Relaxed point defects in Sb8Se9S3 (P-1)

Each is one defect in a periodic cell, named by the atoms that it adds and removes. Nearby atoms may have rearranged, and its site needn't be the most stable one. Unless it was free, the lattice is the bulk crystal's, which may come from another functional.

One interstitial Ag atom (AgS12Sb32Se36, charge +1), relaxed in r2SCAN+rVV10:
81
Lattice="3.9864 -0.0752 11.9269 7.8904 11.5431 -0.0121 -7.9058 11.5371 0.0012" pbc="T T T"
Sb -4.946 9.555 0.292
Sb 2.946 9.643 0.288
Sb -0.957 9.694 0.29
Sb -0.969 21.087 0.306
S -4.643 15.841 0.493
S 2.982 16.022 0.625
Se -1.119 4.246 0.67
Se -0.963 15.856 0.663
S -6.907 10.848 1.311
S 1 10.896 1.36
Se 4.95 10.947 1.517
Se -2.976 10.97 1.506
Ag 1.272 3.669 1.727
Sb -3.072 6.164 1.709
Sb -2.956 17.698 1.682
Sb 1.005 17.799 1.784
Sb 0.963 6.601 1.937
Se -1.054 8.193 2.52
Se -1.011 19.585 2.481
Se 2.942 19.629 2.515
Se 3.006 8.171 2.56
Se 0.95 13.694 3.444
Se -2.969 13.726 3.482
Se 4.945 13.718 3.489
Se 0.936 2.053 3.659
Sb 2.935 11.929 4.211
Sb 6.746 11.738 4.314
Sb -1.026 11.848 4.265
Sb -4.874 11.854 4.258
Se -0.981 5.104 4.447
Se -1.029 16.663 4.413
Se 2.93 5.073 4.501
Se 2.949 16.624 4.45
Se 0.979 9.983 5.345
S -2.969 10.125 5.437
S 4.891 10.127 5.445
Se 0.971 21.487 5.357
Sb 0.943 15.271 5.589
Sb 0.955 3.765 5.728
Sb -2.971 15.262 5.66
Sb 4.922 15.279 5.651
Sb -1.01 7.676 6.317
Sb 6.885 7.7 6.311
Sb 2.964 19.282 6.338
Sb 2.975 7.722 6.381
S 6.871 12.817 6.525
S -0.998 12.861 6.505
Se 2.963 1.439 6.602
Se 2.923 13.013 6.577
Se 0.98 6.371 7.532
Se 0.973 17.913 7.48
Se 4.917 17.874 7.539
Se 4.928 6.33 7.56
Sb -2.934 11.141 7.68
Sb 0.939 11.073 7.707
Sb 8.839 11.064 7.707
Sb 4.943 11.159 7.698
Se -1.015 9.251 8.471
Se 2.947 9.316 8.504
Se 6.865 9.263 8.47
Se 2.961 20.848 8.479
Se 1.087 15 9.369
Se 1.028 3.47 9.458
Se 5.02 3.463 9.478
Se 5.04 15.049 9.498
Sb 3.044 5.233 10.23
Sb 7.055 5.325 10.225
Sb 3.041 16.812 10.186
Se -0.878 12.074 10.33
Sb 7.042 16.925 10.281
Se 6.951 12.078 10.365
S 10.824 12.146 10.43
S 3.056 12.181 10.504
Se 4.974 18.768 11.319
S 1.053 7.101 11.403
Se 5.007 7.191 11.367
S 1.02 18.633 11.37
Sb 4.941 1.684 11.484
Sb 4.968 13.392 11.589
Sb 8.961 13.439 11.607
Sb 1.092 13.506 11.584

One interstitial Ag atom (AgS12Sb32Se36, charge +3), loosely relaxed in r2SCAN+rVV10:
81
Lattice="3.9864 -0.0752 11.9269 7.8904 11.5431 -0.0121 -7.9058 11.5371 0.0012" pbc="T T T"
Sb 2.839 9.47 0.343
Sb -5.182 9.64 0.299
Sb -1.173 9.562 0.356
Sb -1.103 21.226 0.415
S 2.858 4.465 0.638
S 2.756 15.939 0.592
Se -1.13 4.249 0.652
Se -1.203 15.651 0.738
S 0.743 10.811 1.43
S 0.87 22.43 1.456
Sb -3.267 6.053 1.644
Se -3.174 10.888 1.592
Se 4.749 10.963 1.562
Sb 0.74 17.841 1.694
Sb 0.778 6.194 1.766
Sb 4.667 6.25 1.754
Se 2.757 19.526 2.435
Se -1.21 7.961 2.462
Se -1.154 19.628 2.533
Se 2.751 8.052 2.592
Se 1.158 2.186 3.483
Se 1.138 13.612 3.474
Se -2.757 13.738 3.499
Se 5.13 13.745 3.496
Sb -0.824 11.801 4.257
Sb 3.221 11.871 4.29
Sb 7.09 11.899 4.263
Sb -4.733 11.998 4.272
Se -0.806 5.137 4.415
Se 3.097 16.629 4.442
Se -0.779 16.706 4.408
Se 3.146 5.118 4.465
Se 1.192 10.006 5.378
S -2.807 10.061 5.41
Se 1.151 21.557 5.38
S 5.139 10.089 5.467
Sb 1.155 3.774 5.639
Sb 1.136 15.234 5.554
Sb 5.11 15.33 5.641
Sb -2.761 15.358 5.635
Sb 3.226 19.357 6.222
Sb -0.786 7.697 6.265
Sb 3.176 7.751 6.393
Sb 7.105 7.819 6.388
S -0.838 12.821 6.527
S 7.095 12.879 6.531
Se 3.162 1.539 6.644
Se 3.143 13.026 6.626
Se 1.171 6.368 7.516
Se 5.152 6.355 7.548
Se 1.268 17.938 7.511
Se 5.123 17.909 7.462
Sb -2.617 11.178 7.583
Sb 5.146 11.166 7.682
Sb 9.019 11.185 7.697
Sb 1.186 11.073 7.756
Se -0.811 9.273 8.446
Se 3.142 20.897 8.438
Se 3.155 9.324 8.54
Se 7.086 9.312 8.546
Se 0.89 3.417 9.444
Se 0.825 14.773 9.423
Se 4.914 3.499 9.492
Se 4.966 14.678 9.531
Ag 2.557 18.69 9.706
Sb 2.804 5.253 10.192
Sb 2.905 16.078 10.2
Sb 6.77 5.371 10.322
Sb 6.872 16.799 10.253
Se -1.151 12.024 10.398
Se 6.794 12.074 10.417
S 10.748 12.231 10.587
S 2.81 12.09 10.665
Se 4.805 18.845 11.207
S 0.831 6.961 11.288
Se 4.828 7.18 11.283
S 8.614 7.352 11.505
Sb 4.792 1.932 11.634
Sb 0.844 13.295 11.745
Sb 8.799 13.452 11.672
Sb 4.782 13.108 11.865

One interstitial Ag atom (AgS12Sb32Se36, charge -1), relaxed in r2SCAN+rVV10:
81
Lattice="3.9864 -0.0752 11.9269 7.8904 11.5431 -0.0121 -7.9058 11.5371 0.0012" pbc="T T T"
Sb 2.934 9.661 0.24
Sb -4.985 9.484 0.305
Sb -0.936 9.557 0.328
Sb -0.962 21.072 0.304
S 2.945 4.328 0.597
Se -0.965 15.712 0.608
S 2.941 15.94 0.607
Se -0.99 4.251 0.701
S 1.005 10.792 1.399
S 0.967 22.294 1.383
Se -2.958 10.859 1.541
Se 4.91 10.913 1.559
Sb -3.031 17.593 1.642
Sb -3.026 6.119 1.708
Sb 1.085 17.593 1.671
Sb 0.924 6.11 1.763
Se 2.977 7.972 2.405
Se -1.019 19.471 2.405
Se -1.006 7.967 2.465
Se 2.944 19.52 2.491
Se 1.12 2.28 3.423
Se -2.936 13.72 3.443
Se 0.882 13.801 3.447
Se 4.928 13.937 3.366
Ag 4.934 8.32 4.226
Sb -0.966 11.836 4.241
Sb -4.939 11.892 4.213
Sb 2.968 12.093 4.155
Sb 6.92 12.085 4.174
Se -0.927 5.158 4.438
Se 3.05 5.082 4.509
Se -1.032 16.67 4.457
Se 2.908 16.699 4.468
Se 0.876 21.624 5.247
Se 1.105 10.078 5.268
S 4.969 10.621 5.305
S -2.95 10.137 5.39
Sb 4.952 15.279 5.621
Sb 0.941 3.713 5.706
Sb -2.932 15.105 5.659
Sb 0.995 15.324 5.689
Sb 3.204 7.366 6.129
Sb 6.7 7.399 6.143
Sb -0.905 7.611 6.318
Sb 2.9 19.197 6.348
S 6.944 13.185 6.376
S -1.006 12.868 6.484
Se 2.95 13.19 6.531
Se 2.977 1.465 6.57
Se 4.936 17.987 7.507
Sb -2.878 11.168 7.604
Se 1.183 17.723 7.648
Se 0.781 6.155 7.662
Se 4.948 6.189 7.669
Sb 1.079 11.01 7.686
Sb 8.799 10.984 7.68
Sb 4.959 11.18 7.717
Se -0.907 9.284 8.435
Se 3.106 9.346 8.36
Se 6.788 9.27 8.352
Se 2.889 20.878 8.461
Se 5.011 14.958 9.381
Se 1.02 3.398 9.518
Se 4.964 3.373 9.514
Se 1.002 14.898 9.477
Sb 2.902 16.753 10.098
Sb 2.999 5.202 10.229
Sb 7.037 16.844 10.183
Sb 6.989 5.26 10.281
Se -0.959 12.04 10.433
Se 6.997 12.038 10.436
S 10.871 12.138 10.573
S 3.003 12.166 10.594
Se 4.983 7.132 11.32
S 1.023 18.471 11.291
Se 4.94 18.748 11.293
S 1.021 7.012 11.366
Sb 4.951 1.813 11.647
Sb 4.918 13.52 11.57
Sb 8.951 13.345 11.686
Sb 1.058 13.376 11.689

One interstitial Ag atom (AgS12Sb32Se36, atomic moments summing to 0.6 μB), relaxed in r2SCAN+rVV10:
81
Lattice="3.9864 -0.0752 11.9269 7.8904 11.5431 -0.0121 -7.9058 11.5371 0.0012" pbc="T T T"
Sb -4.977 9.512 0.314
Sb -0.938 9.536 0.328
Sb 2.931 9.621 0.267
Sb -0.967 21.092 0.322
S 2.951 4.331 0.577
Se -0.971 15.733 0.608
S 2.95 15.946 0.588
Se -0.997 4.246 0.68
S 0.998 10.786 1.398
S 0.969 22.313 1.389
Se -2.96 10.876 1.528
Se 4.919 10.904 1.566
Sb -3.039 17.578 1.64
Sb -3.005 6.138 1.718
Sb 0.932 6.091 1.744
Sb 1.087 17.608 1.704
Se 2.958 7.959 2.425
Se -1.012 19.46 2.41
Se -0.996 7.963 2.474
Se 2.943 19.527 2.495
Se 1.098 2.264 3.414
Se 0.901 13.767 3.439
Se 4.925 13.889 3.389
Se -2.933 13.717 3.453
Ag 4.938 8.375 4.206
Sb -0.979 11.818 4.247
Sb -4.924 11.89 4.21
Sb 2.972 12.053 4.181
Sb 6.917 12.068 4.194
Se -0.947 5.133 4.459
Se 3.034 5.092 4.511
Se -1.024 16.68 4.451
Se 2.912 16.676 4.472
Se 1.076 10.02 5.282
Se 0.897 21.569 5.27
S -2.965 10.13 5.401
S 4.976 10.571 5.356
Sb 0.979 15.282 5.646
Sb 4.947 15.273 5.636
Sb 0.948 3.661 5.682
Sb -2.936 15.161 5.654
Sb 3.12 7.416 6.19
Sb 6.801 7.465 6.223
Sb -0.938 7.649 6.295
Sb 2.937 19.245 6.317
S 6.953 13.158 6.394
S -0.996 12.844 6.488
Se 2.97 1.457 6.567
Se 2.933 13.137 6.555
Se 4.931 17.95 7.516
Se 4.949 6.22 7.643
Se 0.921 6.299 7.593
Sb -2.888 11.156 7.629
Se 1.054 17.851 7.568
Sb 1.027 11.019 7.675
Sb 8.82 10.999 7.673
Sb 4.93 11.141 7.761
Se -0.953 9.271 8.441
Se 3.063 9.317 8.375
Se 6.811 9.251 8.379
Se 2.909 20.871 8.455
Se 1.016 14.928 9.441
Se 5.023 14.979 9.419
Se 1.018 3.411 9.483
Se 4.972 3.39 9.488
Sb 2.957 16.758 10.146
Sb 3.001 5.201 10.209
Sb 7.025 16.864 10.227
Sb 7.012 5.278 10.264
Se -0.957 12.042 10.407
Se 6.981 12.034 10.413
S 10.875 12.134 10.548
S 3.009 12.159 10.554
Se 4.983 7.139 11.319
S 1.022 18.49 11.305
Se 4.949 18.715 11.302
S 1.028 7.031 11.379
Sb 4.947 1.825 11.616
Sb 1.056 13.383 11.634
Sb 8.955 13.358 11.639
Sb 4.93 13.461 11.57

One interstitial Ag atom (AgS12Sb32Se36, charge +2, atomic moments summing to 0.7 μB), relaxed in r2SCAN+rVV10:
81
Lattice="3.9864 -0.0752 11.9269 7.8904 11.5431 -0.0121 -7.9058 11.5371 0.0012" pbc="T T T"
Sb -5.154 9.601 0.313
Sb 2.839 9.472 0.361
Sb -1.139 9.569 0.366
Sb -1.085 21.198 0.43
S 2.865 4.434 0.632
S 2.773 15.93 0.595
Se -1.125 4.25 0.659
Se -1.175 15.684 0.69
S 0.765 10.824 1.435
S 0.883 22.405 1.463
Se -3.136 10.893 1.591
Se 4.77 10.942 1.583
Sb -3.258 6.056 1.667
Sb 0.759 17.82 1.712
Sb 0.779 6.193 1.778
Sb 4.669 6.201 1.755
Se -1.194 7.96 2.472
Se 2.784 19.531 2.469
Se -1.151 19.598 2.535
Se 2.761 8.028 2.605
Se 1.148 2.177 3.473
Se 1.136 13.643 3.454
Se -2.764 13.739 3.493
Se 5.117 13.749 3.493
Sb -0.821 11.824 4.251
Sb 3.205 11.88 4.274
Sb 7.073 11.897 4.259
Sb -4.731 11.973 4.263
Se -0.82 5.137 4.424
Se 3.089 16.636 4.441
Se -0.808 16.695 4.409
Se 3.13 5.106 4.474
Se 1.185 10.004 5.381
S -2.801 10.109 5.425
Se 1.14 21.566 5.376
S 5.111 10.125 5.45
Sb 1.134 3.748 5.633
Sb 1.12 15.234 5.554
Sb -2.778 15.337 5.643
Sb 5.091 15.33 5.641
Sb 3.201 19.361 6.225
Sb -0.806 7.71 6.287
Sb 3.162 7.745 6.385
Sb 7.086 7.792 6.355
S -0.813 12.853 6.511
S 7.074 12.895 6.516
Se 3.141 1.528 6.627
Se 3.129 13.031 6.613
Se 5.137 6.348 7.548
Se 1.159 6.371 7.512
Se 1.227 17.948 7.474
Se 5.097 17.921 7.481
Sb -2.619 11.221 7.61
Sb 5.145 11.172 7.678
Sb 9.005 11.183 7.701
Sb 1.179 11.077 7.754
Se 3.149 20.943 8.401
Se -0.821 9.281 8.46
Se 3.153 9.325 8.525
Se 7.069 9.303 8.515
Se 0.833 14.754 9.409
Se 0.891 3.411 9.459
Se 4.903 3.483 9.503
Se 4.963 14.705 9.501
Ag 2.504 18.794 9.741
Sb 2.9 16.144 10.135
Sb 2.801 5.253 10.203
Sb 6.782 5.339 10.314
Sb 6.869 16.811 10.265
Se -1.135 12.027 10.432
Se 6.849 12.021 10.446
S 2.837 12.084 10.642
S 10.763 12.214 10.596
Se 4.828 18.829 11.246
S 0.846 6.966 11.314
Se 4.837 7.163 11.291
S 8.594 7.321 11.52
Sb 4.804 1.92 11.65
Sb 0.875 13.3 11.727
Sb 8.815 13.435 11.677
Sb 4.817 13.139 11.797
